Relaxed structures from a DFT study of Al on Ti's site in a stack of orthorhombic Hf0.5Zr0.5O2 between TiN(111) electrodes with 5.6 more O per nm²

They can include metastable forms and reference structures, such as a clean host or a free molecule. Learned potentials proposed many of the starting structures, and made any amorphous part.

A periodic cell (AlHf36N60O162Ti79Zr36), relaxed in r2SCAN:
374
Lattice="15.1531 0 0 0 10.5307 0 -0.4786 1.3889 25.1728" pbc="T T T"
Ti 1.725 2.5 0.031
Ti 7.696 2.515 0.019
Ti 4.668 2.563 0.02
Ti 9.182 5.09 0.035
Ti 6.158 5.199 0.002
Ti 12.294 5.239 0.019
Ti 1.69 7.78 0.046
Ti 4.65 7.84 0.016
Ti 7.73 7.792 0.008
Ti 10.735 7.818 0.024
Ti 9.189 10.348 0.042
Ti 3.177 10.369 0.049
Ti 3.211 5.119 0.074
N 12.253 3.458 1.002
N 1.664 0.768 1.131
N 4.684 0.789 1.127
N 7.697 0.775 1.132
N 10.717 0.774 1.104
N 13.777 0.836 1.053
N 0.184 3.439 1.075
N 6.191 3.433 1.117
N 1.652 6.03 1.118
N 7.7 6.04 1.127
N 10.745 6.019 1.07
N 4.691 6.072 1.146
N 13.779 6.088 1.113
N 0.135 8.703 1.078
N 6.2 8.695 1.109
N 12.269 8.723 1.08
N 3.184 3.403 1.174
N 9.19 3.376 1.163
N 9.219 8.64 1.156
N 3.173 8.662 1.171
Ti 0.122 1.678 2.281
Ti 3.16 1.664 2.307
Ti 6.2 1.669 2.308
Ti 9.22 1.651 2.299
Ti 12.281 1.695 2.255
Ti 1.655 4.297 2.307
Ti 4.695 4.288 2.337
Ti 7.69 4.282 2.325
Ti 10.73 4.278 2.275
Ti 13.797 4.317 2.258
Ti 0.116 6.941 2.295
Ti 3.191 6.938 2.328
Ti 6.198 6.936 2.309
Ti 9.226 6.925 2.302
Ti 12.27 6.949 2.296
Ti 1.663 9.56 2.301
Ti 4.684 9.552 2.322
Ti 7.707 9.553 2.325
Ti 10.736 9.56 2.283
Ti 13.775 9.591 2.266
N 10.743 2.543 3.528
N 1.646 2.556 3.549
N 13.773 2.569 3.517
N 0.131 5.188 3.528
N 12.269 5.184 3.519
N 1.638 7.808 3.544
N 10.749 7.806 3.54
N 13.778 7.827 3.526
N 0.132 10.464 3.521
N 12.264 10.464 3.51
N 4.688 2.528 3.569
N 7.708 2.524 3.576
N 3.16 5.175 3.569
N 6.193 5.161 3.575
N 9.22 5.16 3.553
N 4.691 7.801 3.578
N 7.712 7.788 3.57
N 3.171 10.441 3.558
N 6.193 10.422 3.568
N 9.222 10.425 3.557
Ti 7.695 0.747 4.827
Ti 1.636 0.803 4.782
Ti 4.687 0.784 4.81
Ti 10.744 0.797 4.782
Ti 13.778 0.793 4.765
Ti 0.118 3.424 4.758
Ti 3.178 3.413 4.807
Ti 6.199 3.386 4.84
Ti 9.237 3.422 4.792
Ti 12.249 3.437 4.754
Ti 4.678 6.04 4.812
Ti 7.697 6.023 4.825
Ti 1.642 6.077 4.778
Ti 10.74 6.051 4.784
Ti 13.77 6.069 4.759
Ti 6.214 8.647 4.837
Ti 0.123 8.726 4.777
Ti 3.162 8.68 4.803
Ti 9.222 8.677 4.793
Ti 12.274 8.703 4.757
N 12.254 1.699 5.931
N 10.739 4.319 5.916
N 1.64 9.595 5.94
N 10.755 9.598 5.938
N 13.765 9.6 5.944
N 6.187 1.61 6.039
N 9.242 1.646 5.982
N 0.139 1.677 5.979
N 3.183 1.679 5.952
N 4.67 4.271 5.977
N 1.559 4.363 6.043
N 0.125 6.882 6.024
N 6.193 6.879 6.04
N 9.237 6.905 5.982
N 3.158 6.954 5.969
N 12.267 6.957 5.953
N 4.665 9.543 5.998
N 7.724 9.515 6.027
N 7.717 4.252 6.05
N 13.84 4.358 6.051
Ti 1.713 2.562 7.035
Ti 10.768 2.61 7.035
Ti 3.164 5.2 7.042
Ti 12.194 5.186 7.022
Ti 1.669 7.864 7.037
Ti 10.763 7.864 7.03
Ti 13.771 7.875 7.031
Ti 12.245 10.482 7.031
Ti 7.725 2.45 7.103
Ti 13.753 2.546 7.051
Ti 4.663 2.554 7.098
Ti 6.151 5.099 7.114
Ti 9.282 5.162 7.086
Ti 7.734 7.743 7.105
Ti 4.655 7.803 7.097
Ti 0.136 10.446 7.059
Ti 6.19 10.353 7.109
Ti 9.256 10.429 7.087
Ti 3.115 10.485 7.051
Al 0.147 5.205 7.177
O 1.622 0.849 8.329
O 10.754 0.867 8.262
O 3.177 3.479 8.296
O 12.284 3.476 8.337
O 1.498 6.049 8.262
O 10.753 6.145 8.28
O 3.156 8.745 8.293
O 12.296 8.754 8.312
O 14.024 5.979 8.411
O 4.554 0.627 8.544
O 7.545 0.633 8.534
O 13.963 0.83 8.518
O 6.344 3.241 8.527
O 9.36 3.269 8.52
O -0.017 3.493 8.458
O 4.517 5.905 8.549
O 7.527 5.883 8.518
O 6.359 8.522 8.54
O 9.363 8.522 8.518
O -0.04 8.699 8.533
Hf 0.479 1.794 9.768
Hf 13.456 4.419 9.766
Hf 0.486 7.058 9.797
Hf 13.46 9.685 9.764
Hf 5.88 1.556 9.887
Hf 8.039 4.195 9.866
Hf 5.869 6.815 9.881
Hf 8.019 9.463 9.853
Hf 10.62 1.96 9.986
Hf 3.325 4.575 10.022
Hf 10.588 7.212 10.014
Hf 3.32 9.856 10.012
O 1.844 3.185 10.641
O 12.101 5.811 10.589
O 1.844 8.451 10.648
O 12.094 11.094 10.617
O 9.257 5.752 10.707
O 9.316 11.073 10.743
O 4.614 3.135 10.79
O 1.929 5.911 10.833
O 4.617 8.416 10.784
O 12.019 8.544 10.822
O 1.918 0.645 10.858
O 7.225 2.593 10.934
O 12.021 3.269 10.857
O 6.665 5.196 10.908
O 7.219 7.836 10.939
O 6.715 10.493 10.957
O 14.514 3.19 11.096
O 14.578 5.829 11.116
O 14.506 8.45 11.138
O 14.584 11.085 11.12
O 9.487 3.305 11.25
O 9.436 8.641 11.191
O 4.453 0.672 11.262
O 4.446 5.943 11.27
Zr 13.05 1.918 12.135
Zr 3.077 2.118 12.09
Zr 10.863 4.703 12.077
Zr 3.089 7.391 12.091
Zr 10.856 10.023 12.051
Zr 0.915 4.564 12.159
Zr 13.04 7.215 12.153
Zr 0.908 9.831 12.162
O 10.674 6.817 12.252
Zr 8.446 1.69 12.404
Zr 5.477 4.341 12.427
Zr 8.462 7.017 12.409
Zr 5.462 9.622 12.445
O 1.653 3.073 13.432
O 11.831 3.204 13.398
O 12.407 5.644 13.364
O 7.081 5.773 13.419
O 2.128 5.857 13.421
O 1.653 8.343 13.441
O 6.898 8.399 13.44
O 11.907 8.542 13.413
O 12.3 10.988 13.408
O 2.112 11.116 13.441
O 6.876 3.128 13.458
O 7.03 11.03 13.461
O 4.319 2.67 13.694
O 4.336 7.941 13.695
O 9.609 10.541 13.66
O 9.661 5.21 13.751
O 14.205 2.448 13.864
O -0.189 5.069 13.909
O 14.206 7.705 13.871
O -0.236 10.361 13.877
O 9.22 2.578 14.069
O 4.711 5.248 14.093
O 9.213 7.871 14.113
O 4.683 10.52 14.109
Hf 10.912 1.605 14.605
Hf 10.938 6.873 14.56
Hf 0.719 1.569 14.703
Hf 5.824 1.639 14.741
Hf 3.029 4.242 14.659
Hf 13.261 4.189 14.657
Hf 8.108 4.25 14.72
Hf 0.725 6.833 14.695
Hf 5.852 6.895 14.726
Hf 3.015 9.505 14.673
Hf 8.101 9.538 14.728
Hf 13.254 9.495 14.682
O 12.197 5.605 15.841
O 11.862 2.962 15.895
O 11.851 8.231 15.893
O 12.193 10.863 15.916
O 1.754 2.952 15.956
O 6.79 3.002 16.006
O 2.098 5.59 15.963
O 7.136 5.631 15.969
O 1.755 8.214 15.966
O 6.8 8.271 15.995
O 2.082 10.852 15.981
O 7.129 10.905 15.988
O 9.834 6.353 16.325
O -0.302 1.036 16.441
O 9.817 1.072 16.359
O 4.123 3.709 16.397
O 14.236 3.684 16.44
O -0.286 6.309 16.437
O 4.122 8.978 16.406
O 14.252 8.956 16.43
O 4.779 1.127 16.513
O 9.152 3.736 16.46
O 4.789 6.397 16.488
O 9.146 9.029 16.48
Zr 13.197 1.933 17.211
Zr 8.199 1.954 17.248
Zr 10.836 4.6 17.15
Zr 8.228 7.211 17.245
Zr 13.21 7.216 17.177
Zr 10.819 9.855 17.215
Zr 3.114 1.963 17.287
Zr 0.728 4.572 17.258
Zr 5.752 4.596 17.271
Zr 3.128 7.223 17.275
Zr 0.723 9.841 17.295
Zr 5.754 9.856 17.269
O 12.193 5.863 18.407
O 11.829 3.228 18.455
O 7.133 5.915 18.527
O 11.853 8.491 18.46
O 12.184 11.135 18.52
O 7.139 11.167 18.535
O 1.76 3.274 18.572
O 6.814 3.285 18.582
O 2.08 5.896 18.56
O 1.777 8.538 18.582
O 6.798 8.542 18.588
O 2.068 11.177 18.582
O 14.258 2.541 18.921
O 9.777 5.208 18.852
O 14.257 7.849 18.917
O 4.153 2.599 19.017
O 9.201 2.557 18.974
O -0.32 5.202 18.963
O 4.71 5.214 18.986
O 9.216 7.837 18.957
O 4.164 7.86 19.008
O -0.314 10.457 19.02
O 4.718 10.481 18.992
O 9.789 10.458 18.95
Hf 13.159 4.273 19.695
Hf 10.894 6.905 19.717
Hf 0.696 1.678 19.821
Hf 5.815 1.676 19.777
Hf 10.844 1.664 19.769
Hf 3.089 4.304 19.843
Hf 8.215 4.314 19.795
Hf 0.692 6.931 19.771
Hf 5.818 6.937 19.784
Hf 8.176 9.548 19.806
Hf 13.164 9.528 19.758
Hf 3.13 9.556 19.845
O 12.16 5.595 20.921
O 11.845 2.973 21.033
O 11.818 8.249 21.022
O 7.094 5.575 21.078
O 7.103 10.852 21.08
O 12.194 10.923 21.127
O 1.702 2.98 21.165
O 6.763 2.98 21.187
O 2.063 5.626 21.162
O 6.801 8.212 21.208
O 1.681 8.252 21.18
O 2.115 10.874 21.171
O 14.216 3.629 21.33
O 9.693 6.233 21.265
O 9.23 3.611 21.433
O -0.358 6.341 21.402
O 4.717 6.284 21.41
O 14.163 8.962 21.415
O 9.724 11.511 21.386
O 4.743 11.557 21.421
O 4.119 3.644 21.541
O 4.129 8.877 21.548
O 9.217 8.874 21.468
O -0.315 11.545 21.517
Zr 8.193 1.921 22.24
Zr 10.817 9.81 22.225
Zr 3.146 1.924 22.267
Zr 13.272 2.06 22.344
Zr 10.84 4.674 22.292
Zr 3.126 7.112 22.314
Zr 8.221 7.083 22.288
Zr 0.598 9.798 22.265
Zr 0.454 4.696 22.363
Zr 5.685 4.681 22.398
Zr 5.686 9.923 22.402
Zr 13.263 7.254 22.521
O 11.694 6.262 23.306
O 14.048 5.466 23.603
O 11.825 3.183 23.728
O 11.845 8.773 23.715
O -0.307 3.006 23.819
O 9.542 5.308 23.779
O 7.008 5.823 23.756
O -0.271 8.388 23.81
O 7.166 11.004 23.776
O 5.709 3.183 23.903
O 1.441 5.693 23.91
O 4.21 5.702 23.857
O 5.704 8.467 23.926
O 1.211 10.899 23.93
O 4.211 10.951 23.858
O 13.311 11.148 23.88
O 8.646 2.845 23.992
O 2.721 2.964 23.979
O 8.708 8.183 23.976
O 2.705 8.266 23.972
O 10.211 10.889 23.953
Ti 13.375 3.995 25.084
Ti -0.361 6.605 25.107
Ti 13.297 9.223 25.108
Ti -0.306 11.875 25.148
Ti 11.759 11.877 25.147
Ti 10.17 3.9 25.163
Ti 5.707 11.849 25.162
